Relaxed structures from a DFT study of TiCl4 adsorbed on fluorinated α-Al2O3(0001), with 15.3 bridging F per nm²

They can include metastable forms and reference structures, such as a clean host or a free molecule. Learned potentials proposed many of the starting structures, and made any amorphous part.

A slab (Al42Cl4F42O42Ti), relaxed in r2SCAN+rVV10 with the first 28 atoms held:
131
Lattice="12.5758 0 0 -6.2879 10.891 0 0 0 27" pbc="T T F"
F 10.91 0.639 5
F 1.387 1.123 5.001
F 3.873 1.349 5.001
F 6.419 2.195 5.001
F 9.472 2.679 5
F -0.618 2.905 5
F 1.928 3.751 5
F 4.981 4.235 5
F 7.466 4.461 5
F -2.563 5.307 5
F 0.489 5.791 5
F 2.975 6.017 5
F 5.521 6.863 5
F -4.002 7.347 5
F -1.516 7.573 5
F 1.03 8.419 5.001
F 4.082 8.903 5
F 6.568 9.129 5
F -3.462 9.975 5
F -0.409 10.459 5
F 2.077 10.684 5
Al 5.391 1.038 5.824
Al 0.899 2.593 5.824
Al 8.984 4.149 5.824
Al 4.492 5.705 5.824
Al 0.001 7.261 5.824
Al -4.49 8.817 5.824
Al 3.594 10.373 5.824
Al 2.696 0.519 6.153
Al 10.78 2.075 6.153
Al 6.289 3.631 6.153
Al 1.797 5.186 6.152
Al -2.694 6.742 6.152
Al 5.391 8.298 6.152
Al 0.899 9.854 6.153
O 4.28 0.076 7.066
O 6.779 0.556 7.066
O 9.605 0.924 7.066
O -0.212 1.632 7.066
O 2.287 2.112 7.066
O 5.114 2.48 7.066
O 7.873 3.188 7.066
O 10.371 3.668 7.066
O 0.622 4.036 7.066
O 3.382 4.744 7.066
O 5.88 5.224 7.066
O 8.706 5.591 7.066
O -1.11 6.3 7.066
O 1.389 6.78 7.066
O 4.215 7.147 7.065
O 6.975 7.856 7.066
O -3.103 8.335 7.066
O -0.276 8.703 7.066
O 2.483 9.412 7.066
O 4.982 9.892 7.066
O -4.767 10.259 7.066
Al 0.001 0 7.881
Al 8.085 1.556 7.882
Al 3.594 3.111 7.881
Al -0.898 4.668 7.881
Al 7.187 6.224 7.881
Al 2.696 7.78 7.88
Al -1.796 9.335 7.881
Al 5.391 1.037 8.426
Al 0.898 2.593 8.425
Al 8.983 4.149 8.426
Al 4.493 5.705 8.425
Al 0.001 7.261 8.425
Al -4.49 8.816 8.425
Al 3.594 10.373 8.426
O 8.362 0.113 9.243
O 11.189 0.483 9.243
O 1.112 0.96 9.241
O 3.871 1.668 9.241
O 6.697 2.038 9.243
O 9.197 2.517 9.243
O -0.621 3.225 9.243
O 2.206 3.594 9.24
O 4.705 4.073 9.242
O 7.463 4.78 9.243
O -2.286 5.15 9.241
O 0.214 5.629 9.24
O 2.972 6.336 9.24
O 5.8 6.706 9.241
O 8.299 7.184 9.241
O -1.519 7.892 9.241
O 1.308 8.261 9.242
O 3.808 8.741 9.241
O 6.565 9.448 9.241
O -3.184 9.817 9.242
O -0.684 10.296 9.243
Al 2.696 0.517 10.161
Al 10.78 2.075 10.164
Al 6.288 3.63 10.165
Al 1.798 5.186 10.155
Al -2.695 6.742 10.162
Al 5.392 8.299 10.161
Al 0.899 9.853 10.164
Al 0.001 0 10.477
Al 8.085 1.556 10.478
Al 3.594 3.11 10.476
Al -0.898 4.668 10.477
Al 7.187 6.223 10.477
Al 2.697 7.78 10.476
Al -1.795 9.335 10.477
F 7.057 0.4 11.312
F 9.6 1.243 11.312
F -0.484 1.469 11.312
F 2.563 1.954 11.305
F 5.107 2.799 11.312
F 7.599 3.024 11.312
F -1.925 3.514 11.312
F 0.619 4.356 11.308
F 3.106 4.58 11.308
F 6.157 5.069 11.312
F 8.702 5.91 11.31
F -1.384 6.138 11.307
F 1.668 6.622 11.307
F 4.213 7.465 11.306
F 6.702 7.692 11.31
F -2.825 8.18 11.31
F -0.281 9.02 11.312
F 2.21 9.246 11.312
F 5.26 9.736 11.31
F -4.772 10.577 11.31
F -2.282 10.803 11.31
Cl 1.778 3.114 14.242
Cl 3.643 6.139 14.223
Cl 0.087 6.239 14.249
Ti 1.841 5.166 14.953
Cl 1.86 5.166 17.124

A slab (Al42Cl4F42O42Ti), relaxed in r2SCAN+rVV10 with the first 28 atoms held:
131
Lattice="12.5758 0 0 -6.2879 10.891 0 0 0 27" pbc="T T F"
F 10.91 0.639 5
F 1.387 1.123 5.001
F 3.873 1.349 5.001
F 6.419 2.195 5.001
F 9.472 2.679 5
F -0.618 2.905 5
F 1.928 3.751 5
F 4.981 4.235 5
F 7.466 4.461 5
F -2.563 5.307 5
F 0.489 5.791 5
F 2.975 6.017 5
F 5.521 6.863 5
F -4.002 7.347 5
F -1.516 7.573 5
F 1.03 8.419 5.001
F 4.082 8.903 5
F 6.568 9.129 5
F -3.462 9.975 5
F -0.409 10.459 5
F 2.077 10.684 5
Al 5.391 1.038 5.824
Al 0.899 2.593 5.824
Al 8.984 4.149 5.824
Al 4.492 5.705 5.824
Al 0.001 7.261 5.824
Al -4.49 8.817 5.824
Al 3.594 10.373 5.824
Al 2.696 0.519 6.153
Al 10.78 2.075 6.152
Al 6.289 3.631 6.153
Al 1.797 5.186 6.152
Al -2.694 6.742 6.152
Al 5.391 8.298 6.152
Al 0.899 9.854 6.153
O 4.28 0.076 7.066
O 6.778 0.556 7.066
O 9.605 0.924 7.066
O -0.212 1.632 7.066
O 2.287 2.112 7.066
O 5.113 2.48 7.066
O 7.873 3.188 7.066
O 10.371 3.668 7.066
O 0.622 4.036 7.066
O 3.382 4.744 7.066
O 5.88 5.224 7.066
O 8.707 5.592 7.066
O -1.11 6.3 7.066
O 1.389 6.78 7.066
O 4.215 7.147 7.065
O 6.975 7.855 7.066
O -3.103 8.335 7.066
O -0.276 8.703 7.066
O 2.483 9.412 7.065
O 4.982 9.892 7.066
O -4.768 10.259 7.066
Al 0.001 0 7.881
Al 8.085 1.556 7.881
Al 3.594 3.112 7.882
Al -0.897 4.668 7.881
Al 7.187 6.223 7.881
Al 2.696 7.78 7.88
Al -1.796 9.335 7.881
Al 5.391 1.037 8.426
Al 0.899 2.593 8.426
Al 8.984 4.149 8.426
Al 4.492 5.705 8.426
Al 0 7.261 8.426
Al -4.491 8.816 8.426
Al 3.594 10.373 8.425
O 8.362 0.113 9.242
O 11.188 0.482 9.242
O 1.112 0.96 9.24
O 3.87 1.668 9.241
O 6.698 2.038 9.241
O 9.197 2.517 9.242
O -0.621 3.224 9.241
O 2.207 3.595 9.242
O 4.705 4.073 9.243
O 7.464 4.78 9.241
O -2.286 5.15 9.243
O 0.214 5.629 9.241
O 2.972 6.336 9.241
O 5.799 6.706 9.242
O 8.299 7.185 9.243
O -1.519 7.892 9.243
O 1.307 8.262 9.241
O 3.807 8.741 9.24
O 6.565 9.447 9.242
O -3.184 9.817 9.242
O -0.684 10.296 9.242
Al 2.695 0.517 10.161
Al 10.78 2.074 10.163
Al 6.289 3.63 10.162
Al 1.797 5.187 10.16
Al -2.694 6.742 10.164
Al 5.39 8.298 10.162
Al 0.899 9.854 10.164
Al 0 -0.001 10.476
Al 8.086 1.556 10.477
Al 3.594 3.11 10.478
Al -0.898 4.667 10.476
Al 7.187 6.223 10.477
Al 2.694 7.781 10.474
Al -1.796 9.336 10.477
F 7.056 0.402 11.311
F 9.6 1.242 11.311
F -0.484 1.468 11.31
F 2.557 1.956 11.302
F 5.11 2.795 11.308
F 7.6 3.024 11.31
F -1.925 3.512 11.311
F 0.619 4.35 11.306
F 3.108 4.58 11.316
F 6.158 5.066 11.309
F 8.701 5.91 11.312
F -1.382 6.135 11.312
F 1.666 6.624 11.307
F 4.209 7.467 11.306
F 6.699 7.69 11.313
F -2.824 8.18 11.312
F -0.281 9.022 11.312
F 2.21 9.248 11.311
F 5.259 9.736 11.31
F -4.773 10.576 11.309
F -2.283 10.805 11.311
Cl 4.758 6.087 14.163
Cl 3.567 2.741 14.279
Cl 1.266 5.458 14.376
Ti 3.237 4.773 14.981
Cl 3.363 4.802 17.149

A slab (Al42Cl4F42O42Ti), relaxed in r2SCAN+rVV10 with the first 28 atoms held:
131
Lattice="12.5758 0 0 -6.2879 10.891 0 0 0 27" pbc="T T F"
F 10.91 0.639 5
F 1.387 1.123 5.001
F 3.873 1.349 5.001
F 6.419 2.195 5.001
F 9.472 2.679 5
F -0.618 2.905 5
F 1.928 3.751 5
F 4.981 4.235 5
F 7.466 4.461 5
F -2.563 5.307 5
F 0.489 5.791 5
F 2.975 6.017 5
F 5.521 6.863 5
F -4.002 7.347 5
F -1.516 7.573 5
F 1.03 8.419 5.001
F 4.082 8.903 5
F 6.568 9.129 5
F -3.462 9.975 5
F -0.409 10.459 5
F 2.077 10.684 5
Al 5.391 1.038 5.824
Al 0.899 2.593 5.824
Al 8.984 4.149 5.824
Al 4.492 5.705 5.824
Al 0.001 7.261 5.824
Al -4.49 8.817 5.824
Al 3.594 10.373 5.824
Al 2.696 0.519 6.153
Al 10.78 2.075 6.152
Al 6.289 3.631 6.153
Al 1.797 5.186 6.152
Al -2.694 6.742 6.152
Al 5.39 8.298 6.152
Al 0.899 9.854 6.153
O 4.28 0.076 7.066
O 6.779 0.556 7.066
O 9.605 0.924 7.066
O -0.212 1.632 7.066
O 2.287 2.112 7.066
O 5.114 2.48 7.066
O 7.873 3.188 7.066
O 10.371 3.667 7.066
O 0.622 4.036 7.066
O 3.381 4.744 7.066
O 5.88 5.224 7.066
O 8.707 5.591 7.065
O -1.11 6.3 7.066
O 1.389 6.78 7.066
O 4.215 7.147 7.066
O 6.975 7.856 7.065
O -3.102 8.335 7.065
O -0.276 8.703 7.066
O 2.483 9.412 7.066
O 4.981 9.892 7.066
O -4.768 10.259 7.066
Al 0.001 0 7.881
Al 8.085 1.556 7.881
Al 3.594 3.112 7.881
Al -0.898 4.668 7.881
Al 7.187 6.223 7.881
Al 2.696 7.78 7.881
Al -1.795 9.335 7.881
Al 5.391 1.037 8.426
Al 0.899 2.594 8.426
Al 8.983 4.149 8.426
Al 4.492 5.705 8.426
Al 0.001 7.261 8.426
Al -4.491 8.817 8.425
Al 3.594 10.373 8.426
O 8.362 0.113 9.242
O 11.189 0.483 9.241
O 1.113 0.961 9.242
O 3.871 1.67 9.24
O 6.697 2.038 9.242
O 9.197 2.517 9.242
O -0.621 3.224 9.242
O 2.206 3.594 9.242
O 4.706 4.074 9.242
O 7.463 4.78 9.241
O -2.285 5.149 9.24
O 0.214 5.629 9.242
O 2.972 6.336 9.242
O 5.799 6.706 9.242
O 8.299 7.184 9.24
O -1.519 7.892 9.242
O 1.307 8.262 9.242
O 3.806 8.74 9.24
O 6.565 9.448 9.24
O -3.183 9.817 9.24
O -0.683 10.296 9.241
Al 2.697 0.52 10.159
Al 10.781 2.074 10.163
Al 6.289 3.631 10.163
Al 1.797 5.186 10.163
Al -2.694 6.741 10.159
Al 5.389 8.299 10.159
Al 0.899 9.854 10.164
Al 0.002 0 10.477
Al 8.085 1.556 10.477
Al 3.594 3.112 10.476
Al -0.897 4.668 10.476
Al 7.187 6.225 10.476
Al 2.696 7.779 10.476
Al -1.797 9.335 10.477
F 7.057 0.401 11.311
F 9.6 1.243 11.311
F -0.484 1.467 11.312
F 2.564 1.956 11.31
F 5.109 2.799 11.311
F 7.6 3.025 11.311
F -1.926 3.513 11.311
F 0.617 4.355 11.311
F 3.108 4.58 11.311
F 6.16 5.07 11.312
F 8.705 5.903 11.302
F -1.384 6.137 11.31
F 1.667 6.624 11.311
F 4.211 7.466 11.31
F 6.704 7.698 11.307
F -2.83 8.18 11.307
F -0.283 9.022 11.313
F 2.21 9.248 11.311
F 5.252 9.737 11.302
F -4.769 10.573 11.307
F -2.277 10.81 11.302
Cl 7.866 6.782 14.311
Cl -2.616 9.66 14.312
Cl 6.419 10.035 14.312
Ti -4.494 8.826 15.019
Cl -4.495 8.825 17.19

A slab (Al42Cl4F42O42Ti), relaxed in r2SCAN+rVV10 with the first 28 atoms held:
131
Lattice="12.5758 0 0 -6.2879 10.891 0 0 0 27" pbc="T T F"
F 10.91 0.639 5
F 1.387 1.123 5.001
F 3.873 1.349 5.001
F 6.419 2.195 5.001
F 9.472 2.679 5
F -0.618 2.905 5
F 1.928 3.751 5
F 4.981 4.235 5
F 7.466 4.461 5
F -2.563 5.307 5
F 0.489 5.791 5
F 2.975 6.017 5
F 5.521 6.863 5
F -4.002 7.347 5
F -1.516 7.573 5
F 1.03 8.419 5.001
F 4.082 8.903 5
F 6.568 9.129 5
F -3.462 9.975 5
F -0.409 10.459 5
F 2.077 10.684 5
Al 5.391 1.038 5.824
Al 0.899 2.593 5.824
Al 8.984 4.149 5.824
Al 4.492 5.705 5.824
Al 0.001 7.261 5.824
Al -4.49 8.817 5.824
Al 3.594 10.373 5.824
Al 2.696 0.519 6.153
Al 10.78 2.075 6.152
Al 6.289 3.631 6.153
Al 1.797 5.186 6.152
Al -2.694 6.742 6.152
Al 5.391 8.298 6.152
Al 0.899 9.854 6.153
O 4.28 0.076 7.066
O 6.778 0.556 7.066
O 9.605 0.924 7.066
O -0.212 1.632 7.066
O 2.287 2.112 7.066
O 5.113 2.48 7.066
O 7.873 3.188 7.066
O 10.371 3.668 7.066
O 0.622 4.035 7.066
O 3.381 4.744 7.065
O 5.88 5.224 7.066
O 8.707 5.592 7.065
O -1.11 6.3 7.066
O 1.389 6.779 7.066
O 4.215 7.148 7.066
O 6.975 7.856 7.066
O -3.103 8.336 7.066
O -0.276 8.703 7.066
O 2.484 9.411 7.066
O 4.982 9.891 7.066
O -4.768 10.259 7.066
Al 0.001 0 7.882
Al 8.086 1.556 7.881
Al 3.594 3.112 7.881
Al -0.897 4.668 7.881
Al 7.188 6.224 7.88
Al 2.696 7.779 7.881
Al -1.795 9.335 7.881
Al 5.39 1.037 8.425
Al 0.899 2.593 8.426
Al 8.984 4.149 8.425
Al 4.492 5.706 8.425
Al 0.001 7.261 8.425
Al -4.49 8.817 8.426
Al 3.595 10.372 8.426
O 8.362 0.112 9.241
O 11.188 0.482 9.243
O 1.113 0.961 9.243
O 3.87 1.669 9.242
O 6.697 2.038 9.24
O 9.197 2.517 9.242
O -0.621 3.224 9.242
O 2.205 3.594 9.241
O 4.705 4.073 9.24
O 7.464 4.78 9.24
O -2.285 5.15 9.241
O 0.214 5.629 9.241
O 2.972 6.336 9.241
O 5.799 6.706 9.242
O 8.299 7.185 9.241
O -1.519 7.892 9.241
O 1.308 8.261 9.241
O 3.808 8.74 9.242
O 6.565 9.448 9.243
O -3.184 9.818 9.243
O -0.684 10.296 9.241
Al 2.696 0.519 10.164
Al 10.78 2.075 10.164
Al 6.289 3.63 10.156
Al 1.796 5.187 10.161
Al -2.693 6.743 10.161
Al 5.391 8.297 10.164
Al 0.899 9.852 10.161
Al 0.001 0 10.477
Al 8.085 1.555 10.476
Al 3.593 3.113 10.476
Al -0.898 4.667 10.477
Al 7.188 6.224 10.476
Al 2.696 7.779 10.477
Al -1.795 9.336 10.477
F 7.055 0.399 11.306
F 9.598 1.243 11.312
F -0.486 1.468 11.312
F 2.567 1.958 11.312
F 5.11 2.8 11.308
F 7.598 3.025 11.308
F -1.928 3.513 11.312
F 0.617 4.354 11.31
F 3.107 4.583 11.306
F 6.159 5.067 11.308
F 8.704 5.91 11.306
F -1.383 6.136 11.31
F 1.666 6.625 11.31
F 4.211 7.464 11.312
F 6.702 7.69 11.312
F -2.824 8.18 11.31
F -0.281 9.021 11.31
F 2.21 9.248 11.31
F 5.261 9.736 11.312
F -4.772 10.578 11.312
F -2.28 10.804 11.312
Cl 6.276 1.553 14.235
Cl 8.088 4.609 14.236
Cl 4.534 4.652 14.241
Ti 6.3 3.604 14.952
Cl 6.306 3.601 17.124
